Relaxed crystal structures

CaHf5Pd (P4/nmm), relaxed in r2SCAN:
{"group": "P4/nmm", "origin": 2, "cell": {"a": 3.234, "c": 30.878}, "sites": [["Ca", "2c", 0.25, 0.25, 0.055], ["Hf", "2c", 0.25, 0.25, 0.2127], ["Hf", "2c", 0.25, 0.25, 0.3258], ["Hf", "2c", 0.25, 0.25, 0.4652], ["Hf", "2c", 0.25, 0.25, 0.6073], ["Hf", "2c", 0.25, 0.25, 0.8521], ["Pd", "2c", 0.25, 0.25, 0.7305]]}

CaHf5Pd (Pmma), relaxed in r2SCAN:
{"group": "Pmma", "cell": {"a": 5.058, "b": 3.225, "c": 38.046}, "sites": [["Hf", "2e", 0.25, 0, 0.0243], ["Hf", "2f", 0.25, 0.5, 0.0969], ["Hf", "2e", 0.25, 0, 0.1696], ["Hf", "2f", 0.25, 0.5, 0.2422], ["Hf", "2e", 0.25, 0, 0.3134], ["Hf", "2f", 0.25, 0.5, 0.9518], ["Hf", "2e", 0.25, 0, 0.8792], ["Hf", "2f", 0.25, 0.5, 0.8064], ["Hf", "2e", 0.25, 0, 0.7342], ["Hf", "2f", 0.25, 0.5, 0.6625], ["Ca", "2f", 0.25, 0.5, 0.3991], ["Pd", "2e", 0.25, 0, 0.6044], ["Ca", "2f", 0.25, 0.5, 0.5341], ["Pd", "2e", 0.25, 0, 0.4672]]}

CaHf5Pd (P2/m), relaxed in r2SCAN:
{"group": "P2/m", "cell": {"a": 5.473, "b": 3.229, "c": 35.482, "beta": 92.35}, "sites": [["Hf", "2m", 0.8399, 0, 0.0356], ["Hf", "2n", 0.3398, 0.5, 0.0355], ["Hf", "2m", 0.1969, 0, 0.1069], ["Hf", "2n", 0.6974, 0.5, 0.1072], ["Hf", "2m", 0.8769, 0, 0.1779], ["Hf", "2n", 0.3772, 0.5, 0.1777], ["Hf", "2m", 0.2364, 0, 0.25], ["Hf", "2n", 0.7349, 0.5, 0.2509], ["Hf", "2m", 0.9172, 0, 0.3202], ["Hf", "2n", 0.4166, 0.5, 0.3189], ["Ca", "2m", 0.2563, 0, 0.4008], ["Pd", "2n", 0.7462, 0.5, 0.3792], ["Ca", "2m", 0.7693, 0, 0.4622], ["Pd", "2n", 0.2815, 0.5, 0.47]]}

CaHf5Pd (Cmcm), relaxed in r2SCAN:
{"group": "Cmcm", "cell": {"a": 3.228, "b": 189.601, "c": 5.05}, "sites": [["Ca", "4c", 0, 0.0067, 0.25], ["Ca", "4c", 0, 0.9797, 0.25], ["Ca", "4c", 0, 0.0337, 0.25], ["Ca", "4c", 0, 0.9527, 0.25], ["Ca", "4c", 0, 0.0608, 0.25], ["Pd", "4c", 0, 0.4932, 0.25], ["Pd", "4c", 0, 0.5202, 0.25], ["Pd", "4c", 0, 0.4661, 0.25], ["Pd", "4c", 0, 0.5472, 0.25], ["Pd", "4c", 0, 0.4385, 0.25], ["Hf", "4c", 0, 0.9268, 0.25], ["Hf", "4c", 0, 0.4124, 0.25], ["Hf", "4c", 0, 0.8979, 0.25], ["Hf", "4c", 0, 0.3833, 0.25], ["Hf", "4c", 0, 0.8688, 0.25], ["Hf", "4c", 0, 0.3542, 0.25], ["Hf", "4c", 0, 0.8397, 0.25], ["Hf", "4c", 0, 0.3251, 0.25], ["Hf", "4c", 0, 0.8106, 0.25], ["Hf", "4c", 0, 0.296, 0.25], ["Hf", "4c", 0, 0.7815, 0.25], ["Hf", "4c", 0, 0.2669, 0.25], ["Hf", "4c", 0, 0.7524, 0.25], ["Hf", "4c", 0, 0.578, 0.25], ["Hf", "4c", 0, 0.0923, 0.25], ["Hf", "4c", 0, 0.6069, 0.25], ["Hf", "4c", 0, 0.1214, 0.25], ["Hf", "4c", 0, 0.636, 0.25], ["Hf", "4c", 0, 0.1505, 0.25], ["Hf", "4c", 0, 0.6651, 0.25], ["Hf", "4c", 0, 0.1796, 0.25], ["Hf", "4c", 0, 0.6942, 0.25], ["Hf", "4c", 0, 0.2087, 0.25], ["Hf", "4c", 0, 0.7233, 0.25], ["Hf", "4c", 0, 0.2378, 0.25]]}

CaHf5Pd (I4/mmm), relaxed in r2SCAN:
{"group": "I4/mmm", "cell": {"a": 4.495, "c": 166.268}, "sites": [["Hf", "4c", 0, 0.5, 0], ["Hf", "4e", 0, 0, 0.0136], ["Hf", "4e", 0, 0, 0.4864], ["Hf", "8g", 0, 0.5, 0.0264], ["Pd", "4e", 0, 0, 0.0373], ["Pd", "4e", 0, 0, 0.4627], ["Hf", "8g", 0, 0.5, 0.0481], ["Hf", "4e", 0, 0, 0.061], ["Hf", "4e", 0, 0, 0.439], ["Hf", "8g", 0, 0.5, 0.0746], ["Hf", "4e", 0, 0, 0.0879], ["Hf", "4e", 0, 0, 0.4121], ["Hf", "8g", 0, 0.5, 0.1016], ["Hf", "4e", 0, 0, 0.1144], ["Hf", "4e", 0, 0, 0.3855], ["Pd", "8g", 0, 0.5, 0.1253], ["Hf", "4e", 0, 0, 0.1362], ["Hf", "4e", 0, 0, 0.3639], ["Hf", "8g", 0, 0.5, 0.1489], ["Hf", "4e", 0, 0, 0.1629], ["Hf", "4e", 0, 0, 0.3368], ["Hf", "8g", 0, 0.5, 0.1757], ["Pd", "4e", 0, 0, 0.1856], ["Ca", "4e", 0, 0, 0.308], ["Ca", "4e", 0, 0, 0.2044], ["Ca", "4e", 0, 0, 0.2823], ["Ca", "4e", 0, 0, 0.2306], ["Ca", "4e", 0, 0, 0.2565]]}

CaHf5Pd (C2/m), relaxed in r2SCAN:
{"group": "C2/m", "cell": {"a": 11.536, "b": 3.26, "c": 85.791, "beta": 93.8}, "sites": [["Ca", "4i", 0.0821, 0, 0.4208], ["Ca", "4i", 0.1044, 0, 0.4671], ["Ca", "4i", 0.1594, 0, 0.555], ["Ca", "4i", 0.3234, 0, 0.4022], ["Ca", "4i", 0.3682, 0, 0.489], ["Hf", "4i", 0.0175, 0, 0.2827], ["Hf", "4i", 0.0318, 0, 0.1406], ["Hf", "4i", 0.0473, 0, 0.7685], ["Hf", "4i", 0.0543, 0, 0.6282], ["Hf", "4i", 0.0617, 0, 0.8973], ["Hf", "4i", 0.1481, 0, 0.3159], ["Hf", "4i", 0.1541, 0, 0.1754], ["Hf", "4i", 0.1601, 0, 0.9331], ["Hf", "4i", 0.1779, 0, 0.8018], ["Hf", "4i", 0.1864, 0, 0.661], ["Hf", "4i", 0.2151, 0, 0.3668], ["Hf", "4i", 0.2208, 0, 0.2264], ["Hf", "4i", 0.2463, 0, 0.8513], ["Hf", "4i", 0.2505, 0, 0.7122], ["Hf", "4i", 0.2587, 0, 0.9694], ["Hf", "4i", 0.351, 0, 0.2596], ["Hf", "4i", 0.3521, 0, 0.8853], ["Hf", "4i", 0.3574, 0, 0.0057], ["Hf", "4i", 0.3809, 0, 0.7454], ["Hf", "4i", 0.4157, 0, 0.3109], ["Hf", "4i", 0.4254, 0, 0.1704], ["Hf", "4i", 0.4437, 0, 0.922], ["Hf", "4i", 0.4462, 0, 0.7965], ["Hf", "4i", 0.4552, 0, 0.6559], ["Hf", "4i", 0.4557, 0, 0.042], ["Pd", "4i", 0.049, 0, 0.0181], ["Pd", "4i", 0.1489, 0, 0.0543], ["Pd", "4i", 0.2435, 0, 0.0912], ["Pd", "4i", 0.3547, 0, 0.1263], ["Pd", "4i", 0.3976, 0, 0.6112]]}

CaHf5Pd (P1), relaxed in r2SCAN:
{"group": "P1", "cell": {"a": 6.008, "b": 6.403, "c": 35.359, "alpha": 93.15, "beta": 87.99, "gamma": 74.99}, "sites": [["Hf", "1a", 0.58, 0.135, 0.1664], ["Hf", "1a", 0.5737, 0.6216, 0.1707], ["Hf", "1a", 0.0114, 0.2798, 0.1882], ["Hf", "1a", 0.0155, 0.7765, 0.1899], ["Hf", "1a", 0.7345, 0.115, 0.2499], ["Hf", "1a", 0.7378, 0.6123, 0.2508], ["Hf", "1a", 0.1209, 0.2756, 0.282], ["Hf", "1a", 0.1225, 0.7787, 0.2819], ["Hf", "1a", 0.8376, 0.115, 0.3447], ["Hf", "1a", 0.8388, 0.6152, 0.3446], ["Hf", "1a", 0.2712, 0.2635, 0.3634], ["Hf", "1a", 0.2725, 0.7646, 0.3633], ["Hf", "1a", 0.5731, 0.454, 0.417], ["Hf", "1a", 0.5725, 0.9541, 0.4174], ["Hf", "1a", 0.0238, 0.0953, 0.4284], ["Hf", "1a", 0.0243, 0.5954, 0.4285], ["Hf", "1a", 0.3163, 0.2884, 0.4851], ["Hf", "1a", 0.3161, 0.7885, 0.4851], ["Hf", "1a", 0.7734, 0.4286, 0.497], ["Hf", "1a", 0.7735, 0.9288, 0.4971], ["Hf", "1a", 0.0637, 0.1225, 0.5539], ["Hf", "1a", 0.0632, 0.6226, 0.5538], ["Hf", "1a", 0.5217, 0.2624, 0.5655], ["Hf", "1a", 0.5216, 0.7623, 0.5655], ["Hf", "1a", 0.8111, 0.4564, 0.6226], ["Hf", "1a", 0.8111, 0.9561, 0.6226], ["Hf", "1a", 0.2689, 0.0959, 0.6343], ["Hf", "1a", 0.2688, 0.5961, 0.634], ["Hf", "1a", 0.5577, 0.291, 0.6913], ["Hf", "1a", 0.5582, 0.7893, 0.6915], ["Hf", "1a", 0.0156, 0.431, 0.7027], ["Hf", "1a", 0.0161, 0.9289, 0.7028], ["Hf", "1a", 0.302, 0.1239, 0.7595], ["Hf", "1a", 0.305, 0.6254, 0.761], ["Hf", "1a", 0.7564, 0.265, 0.7711], ["Hf", "1a", 0.7584, 0.7669, 0.7722], ["Hf", "1a", 0.0649, 0.4578, 0.8275], ["Hf", "1a", 0.0555, 0.9563, 0.8273], ["Hf", "1a", 0.5147, 0.0996, 0.8367], ["Hf", "1a", 0.5174, 0.59, 0.8409], ["Pd", "1a", 0.3412, 0.4514, 0.227], ["Pd", "1a", 0.3508, 0.9614, 0.2221], ["Pd", "1a", 0.521, 0.4321, 0.3078], ["Pd", "1a", 0.5205, 0.9346, 0.3068], ["Pd", "1a", 0.8264, 0.2887, 0.8806], ["Pd", "1a", 0.2713, 0.9162, 0.8925], ["Pd", "1a", 0.2476, 0.4503, 0.1328], ["Pd", "1a", 0.8154, 0.7961, 0.1204], ["Ca", "1a", 0.7905, 0.8276, 0.9103], ["Ca", "1a", 0.2976, 0.3771, 0.9153], ["Ca", "1a", 0.7983, 0.3384, 0.9713], ["Ca", "1a", 0.2909, 0.8764, 0.9766], ["Ca", "1a", 0.2789, 0.898, 0.1021], ["Ca", "1a", 0.7992, 0.3446, 0.0943], ["Ca", "1a", 0.2907, 0.394, 0.0403], ["Ca", "1a", 0.7787, 0.8513, 0.0362]]}

CaHf5Pd (P21/m), relaxed in r2SCAN:
{"group": "P2_1/m", "cell": {"a": 8.887, "b": 4.994, "c": 8.639, "beta": 123.57}, "sites": [["Ca", "2e", 0.1245, 0.25, 0.1488], ["Hf", "2e", 0.1739, 0.25, 0.5506], ["Hf", "2e", 0.3856, 0.25, 0.9973], ["Hf", "2e", 0.5895, 0.25, 0.4527], ["Hf", "2e", 0.5887, 0.25, 0.8044], ["Hf", "2e", 0.7887, 0.25, 0.2135], ["Pd", "2e", 0.9608, 0.25, 0.6682]]}

CaHf5Pd (P21/m), relaxed in r2SCAN:
{"group": "P2_1/m", "cell": {"a": 10.049, "b": 3.274, "c": 29.712, "beta": 99.67}, "sites": [["Ca", "2e", 0.0902, 0.25, 0.4571], ["Ca", "2e", 0.3105, 0.25, 0.3735], ["Ca", "2e", 0.6143, 0.25, 0.4574], ["Hf", "2e", 0.0232, 0.25, 0.2942], ["Hf", "2e", 0.0254, 0.25, 0.7977], ["Hf", "2e", 0.1176, 0.25, 0.985], ["Hf", "2e", 0.2106, 0.25, 0.1724], ["Hf", "2e", 0.2415, 0.25, 0.7312], ["Hf", "2e", 0.3358, 0.25, 0.9209], ["Hf", "2e", 0.4295, 0.25, 0.1088], ["Hf", "2e", 0.5189, 0.25, 0.2944], ["Hf", "2e", 0.5237, 0.25, 0.7977], ["Hf", "2e", 0.6175, 0.25, 0.9851], ["Hf", "2e", 0.711, 0.25, 0.1733], ["Hf", "2e", 0.7439, 0.25, 0.7357], ["Hf", "2e", 0.8058, 0.25, 0.3636], ["Hf", "2e", 0.8358, 0.25, 0.9211], ["Hf", "2e", 0.9285, 0.25, 0.1088], ["Pd", "2e", 0.1588, 0.25, 0.561], ["Pd", "2e", 0.417, 0.25, 0.6319], ["Pd", "2e", 0.9679, 0.25, 0.632]]}
